Relaxed structures: Fdd2 Y3Ge5(011) on I-42d ZnSnP2(100)

1 cell of Y3Ge5(011) on 1 of ZnSnP2(100), with [100] along [010]; the film is strained by +2.3% and −2.0% in the plane and +0.0% along its normal. The learned potential PET-MAD placed the film on the substrate, for up to three pairs of terminations. DFT then relaxed up to 6 Å on each side of the interface, with the rest of the substrate held and the rest of the film rigid, and the same atoms of each slab alone.

The interface (30 Ge, 32 P, 16 Sn, 18 Y and 16 Zn atoms), relaxed in r2SCAN+rVV10:
112
Lattice="5.6306 0 0 0 11.2849 0 0 0 51.2" pbc="T T F"
P 1.908 7.796 6.53
P 3.415 9.414 6.501
Sn 2.365 0.152 7.915
Sn 5.529 8.641 7.952
Zn 2.511 6.189 8.127
Zn 0.534 2.205 8.394
P 1.469 4.253 9.145
P 4.263 1.264 9.33
P 4.208 7.052 9.421
P 1.33 9.898 9.621
Sn 2.878 2.81 10.758
Sn 0.032 5.601 10.8
Zn 2.808 8.47 10.779
Zn 5.595 11.284 10.847
P 4.223 9.874 12.082
P 1.285 1.411 12.205
P 1.531 7.053 12.205
P 4.223 4.232 12.328
Sn 2.815 0 13.613
Zn 0 2.821 13.613
Zn 2.815 5.642 13.613
Sn 0 8.464 13.613
P 1.408 4.232 14.897
P 4.346 1.411 15.021
P 4.1 7.053 15.021
P 1.408 9.874 15.144
Zn 0 0 16.428
Sn 2.815 2.821 16.428
Sn 0 5.642 16.428
Zn 2.815 8.464 16.428
P 4.223 9.874 17.713
P 1.285 1.411 17.836
P 1.531 7.053 17.836
P 4.223 4.232 17.959
Sn 2.815 0 19.244
Zn 0 2.821 19.244
Zn 2.815 5.642 19.244
Sn 0 8.464 19.244
P 1.408 4.232 20.528
P 4.346 1.411 20.651
P 4.1 7.053 20.651
P 1.408 9.874 20.774
Zn 0 0 22.059
Sn 2.815 2.821 22.059
Sn 0 5.642 22.059
Zn 2.815 8.464 22.059
P 4.223 9.874 23.343
P 1.255 1.425 23.431
P 1.532 7.077 23.474
P 4.178 4.282 23.599
Zn 5.603 2.847 24.806
Sn 2.743 11.257 24.821
Sn 5.602 8.429 24.904
Zn 2.826 5.735 24.957
P 1.278 4.345 26.048
P 4.356 1.322 26.148
P 1.368 9.868 26.446
P 4.174 7.093 26.503
Sn 2.789 2.853 27.312
Zn 3.179 8.933 27.628
Zn 5.439 11.184 27.694
Sn 0.343 5.816 27.966
P 1.298 1.424 28.702
P 4.067 4.29 28.881
Ge 4.256 9.941 29.675
Ge 0.055 2.905 29.931
Y 1.28 10.843 30.709
Y 2.39 5.311 30.862
Ge 4.157 0.707 31.191
Ge 2.324 2.403 31.482
Ge 1.195 7.935 31.499
Ge 5.154 6.044 31.568
Y 3.974 8.712 32.453
Y 5.305 3.159 32.701
Ge 5.25 0.158 33.427
Ge 1.178 9.437 33.483
Ge 2.536 3.795 33.559
Ge 3.958 5.937 33.783
Y 2.521 0.762 34.276
Y 1.137 6.436 34.338
Ge 0.808 3.004 35.32
Ge 2.909 8.66 35.32
Y 3.892 4.159 36.204
Y 5.465 9.8 36.207
Ge 4.338 1.261 36.669
Ge 5.019 6.899 36.673
Ge 1.131 4.915 36.99
Ge 2.6 10.556 36.995
Y 1.26 1.834 37.991
Y 2.464 7.48 37.992
Ge 4.003 2.481 38.875
Ge 5.35 8.122 38.881
Ge 2.554 4.58 39.062
Ge 1.171 10.224 39.062
Y 5.366 5.133 39.703
Y 3.992 10.779 39.701
Ge 0.135 1.644 40.703
Ge 3.587 7.282 40.7
Y 2.644 2.859 41.538
Y 1.081 8.502 41.539
Ge 1.445 5.618 42.138
Ge 2.276 11.259 42.131
Ge 5.35 3.615 42.303
Ge 4.007 9.257 42.3
Y 5.286 0.55 43.397
Y 4.067 6.195 43.394
Ge 2.476 1.16 44.434
Ge 1.247 6.801 44.44
Ge 4.08 3.18 44.505
Ge 5.274 8.825 44.505
Y 1.248 3.886 44.745
Y 2.479 9.526 44.742

The strained slab of Fdd2 Y3Ge5(011) alone (30 Ge and 18 Y atoms), relaxed in r2SCAN+rVV10:
48
Lattice="5.6306 0 0 0 11.2849 0 0 0 28" pbc="T T F"
Ge 5.384 4.571 6.535
Ge 3.975 10.214 6.536
Y 2.541 5.209 7.559
Y 1.187 10.852 7.56
Ge 2.353 2.339 8.197
Ge 1.375 7.981 8.195
Ge 4.072 0.562 8.262
Ge 5.285 6.205 8.26
Y 5.314 3.129 9.287
Y 4.043 8.771 9.288
Ge 2.53 3.789 10.245
Ge 1.194 9.432 10.243
Ge 5.367 0.235 10.425
Ge 3.991 5.877 10.423
Y 2.549 0.772 11.075
Y 1.18 6.417 11.075
Ge 0.809 3.006 12.05
Ge 2.91 8.663 12.05
Y 3.893 4.162 12.933
Y 5.466 9.803 12.936
Ge 4.34 1.264 13.399
Ge 5.02 6.902 13.402
Ge 1.132 4.918 13.72
Ge 2.601 10.559 13.725
Y 1.261 1.837 14.721
Y 2.466 7.483 14.721
Ge 4.004 2.483 15.605
Ge 5.351 8.125 15.61
Ge 2.555 4.583 15.791
Ge 1.173 10.227 15.791
Y 5.367 5.135 16.432
Y 3.993 10.782 16.43
Ge 0.136 1.647 17.432
Ge 3.588 7.285 17.429
Y 2.645 2.862 18.267
Y 1.083 8.504 18.268
Ge 1.446 5.621 18.867
Ge 2.277 11.262 18.86
Ge 5.351 3.618 19.033
Ge 4.008 9.26 19.029
Y 5.287 0.553 20.126
Y 4.068 6.198 20.123
Ge 2.477 1.163 21.163
Ge 4.081 3.183 21.234
Ge 1.248 6.804 21.17
Ge 5.275 8.828 21.234
Y 1.249 3.889 21.474
Y 2.48 9.529 21.471

The interface (30 Ge, 32 P, 16 Sn, 18 Y and 16 Zn atoms), relaxed in r2SCAN+rVV10:
112
Lattice="5.6306 0 0 0 11.2849 0 0 0 51.84" pbc="T T F"
P 3.415 9.414 6.549
P 1.908 7.796 6.579
Sn 2.365 0.152 7.963
Sn 5.529 8.641 8.001
Zn 2.511 6.189 8.175
Zn 0.534 2.205 8.443
P 1.469 4.253 9.193
P 4.263 1.264 9.378
P 4.208 7.052 9.47
P 1.33 9.898 9.669
Sn 2.878 2.81 10.806
Sn 0.032 5.601 10.848
Zn 2.808 8.47 10.827
Zn 5.595 11.284 10.895
P 4.223 9.874 12.131
P 1.285 1.411 12.254
P 1.531 7.053 12.254
P 4.223 4.232 12.377
Sn 2.815 0 13.661
Zn 0 2.821 13.661
Zn 2.815 5.642 13.661
Sn 0 8.464 13.661
P 1.408 4.232 14.946
P 4.346 1.411 15.069
P 4.1 7.053 15.069
P 1.408 9.874 15.192
Zn 0 0 16.477
Sn 2.815 2.821 16.477
Sn 0 5.642 16.477
Zn 2.815 8.464 16.477
P 4.223 9.874 17.761
P 1.285 1.411 17.884
P 1.531 7.053 17.884
P 4.223 4.232 18.007
Sn 2.815 0 19.292
Zn 0 2.821 19.292
Zn 2.815 5.642 19.292
Sn 0 8.464 19.292
P 1.408 4.232 20.576
P 4.346 1.411 20.7
P 4.1 7.053 20.7
P 1.408 9.874 20.823
Zn 0 0 22.107
Sn 2.815 2.821 22.107
Sn 0 5.642 22.107
Zn 2.815 8.464 22.107
P 4.223 9.874 23.392
P 1.295 1.385 23.541
P 1.607 6.995 23.486
P 4.289 4.149 23.644
Sn 0.031 8.422 24.798
Zn 2.89 5.54 24.903
Zn 0.03 2.733 25.027
Sn 2.81 11.283 24.993
P 1.408 4.242 26.201
P 4.272 6.97 26.228
P 4.34 1.327 26.518
P 1.36 9.769 26.452
Zn 2.88 8.325 27.498
Sn 0.565 6.147 27.705
Sn 2.941 3.134 27.806
Zn 5.286 10.765 27.774
P 4.41 4.878 29.029
P 1.222 0.404 29.334
Ge 3.746 9.379 29.641
Y 3.87 1.063 29.96
Y 2.527 6.762 30.134
Ge 2.509 3.782 30.636
Ge 5.356 7.553 30.695
Ge 0.841 2.011 30.909
Y 5.267 4.585 31.672
Y 1.092 10.195 31.666
Ge 3.929 10.838 32.542
Ge 2.435 5.215 32.72
Ge 1.073 7.427 32.864
Ge 5.244 1.667 33.001
Y 2.468 2.208 33.529
Y 3.89 7.855 33.525
Ge 2.225 10.2 34.443
Ge 4.194 4.508 34.484
Y 1.143 5.615 35.392
Y 5.2 11.258 35.389
Ge 0.696 2.714 35.858
Ge 0.016 8.36 35.854
Ge 2.439 0.729 36.175
Ge 3.908 6.37 36.18
Y 3.772 3.294 37.177
Y 2.567 8.934 37.176
Ge 1.027 3.936 38.066
Ge 5.311 9.58 38.06
Ge 3.861 0.395 38.247
Ge 2.479 6.038 38.247
Y 1.043 0.947 38.888
Y 5.3 6.593 38.886
Ge 4.931 3.16 39.874
Ge 1.401 8.816 39.874
Y 2.342 4.316 40.728
Y 3.998 9.959 40.727
Ge 2.821 1.418 41.191
Ge 3.515 7.057 41.185
Ge 5.207 5.077 41.523
Ge 1.136 10.722 41.528
Y 5.328 1.954 42.559
Y 1.009 7.599 42.56
Ge 2.39 2.656 43.432
Ge 3.946 8.299 43.429
Ge 0.865 4.675 43.623
Ge 5.475 10.313 43.623
Y 3.656 5.38 44.164
Y 2.686 11.024 44.17
Ge 3.866 2.508 45.287
Ge 2.469 8.152 45.285

The strained slab of Fdd2 Y3Ge5(011) alone (30 Ge and 18 Y atoms), relaxed in r2SCAN+rVV10:
48
Lattice="5.6306 0 0 0 11.2849 0 0 0 28" pbc="T T F"
Y 3.813 1.245 6.498
Y 2.525 6.888 6.498
Ge 2.492 3.926 6.743
Ge 3.846 9.568 6.743
Ge 0.953 1.873 6.824
Ge 5.385 7.515 6.825
Y 5.287 4.573 7.957
Y 1.051 10.215 7.957
Ge 2.44 5.208 8.937
Ge 3.897 10.85 8.937
Ge 5.306 1.725 9.078
Ge 1.034 7.368 9.079
Y 2.464 2.238 9.712
Y 3.875 7.88 9.713
Ge 4.214 4.47 10.707
Ge 2.123 10.108 10.707
Y 1.141 5.614 11.588
Y 5.198 11.257 11.585
Ge 0.695 2.712 12.054
Ge 0.014 8.359 12.051
Ge 2.437 0.728 12.372
Ge 3.907 6.369 12.377
Y 3.771 3.293 13.373
Y 2.566 8.932 13.373
Ge 1.026 3.935 14.262
Ge 5.31 9.579 14.257
Ge 3.86 0.394 14.443
Ge 2.478 6.037 14.443
Y 1.042 0.946 15.085
Y 5.298 6.592 15.082
Ge 4.93 3.159 16.07
Ge 1.4 8.815 16.07
Y 2.341 4.315 16.924
Y 3.997 9.957 16.923
Ge 2.82 1.417 17.388
Ge 3.514 7.056 17.381
Ge 5.206 5.075 17.72
Ge 1.134 10.721 17.725
Y 5.327 1.953 18.755
Y 1.008 7.598 18.757
Ge 2.388 2.655 19.629
Ge 3.945 8.298 19.626
Ge 0.864 4.674 19.82
Ge 5.473 10.312 19.819
Y 3.654 5.379 20.36
Y 2.685 11.023 20.366
Ge 3.865 2.506 21.483
Ge 2.468 8.151 21.481
